Relaxed surfaces of VCu2CsTe4 (Ama2)

Miller indices refer to the conventional cell with roughly a = 8.1 Å, b = 20.6 Å, c = 5.9 Å. A slab's termination, or an adsorbate's site, needn't be the most stable one. Unless it was free, the lattice is the bulk crystal's, which may come from another functional.

A (010) slab (2 Cs, 4 Cu, 8 Te and 2 V atoms), relaxed in r2SCAN:
16
Lattice="5.9517 0 0 0 8.2287 0 0 0 24.6948" pbc="T T F"
Te 1.409 6.172 8.151
Cs 1.489 2.057 8.602
Te 4.507 0.014 10.196
Te 4.507 4.1 10.196
V 0.01 6.172 10.219
Cu 2.974 6.172 10.18
Cu 5.911 0 12.347
Cu 5.911 4.114 12.347
Te 1.512 6.172 12.295
Te 1.512 2.057 12.4
V 0.01 2.057 14.476
Cu 2.974 2.057 14.514
Te 4.507 4.128 14.499
Te 4.507 8.215 14.499
Cs 1.489 6.172 16.092
Te 1.409 2.057 16.543
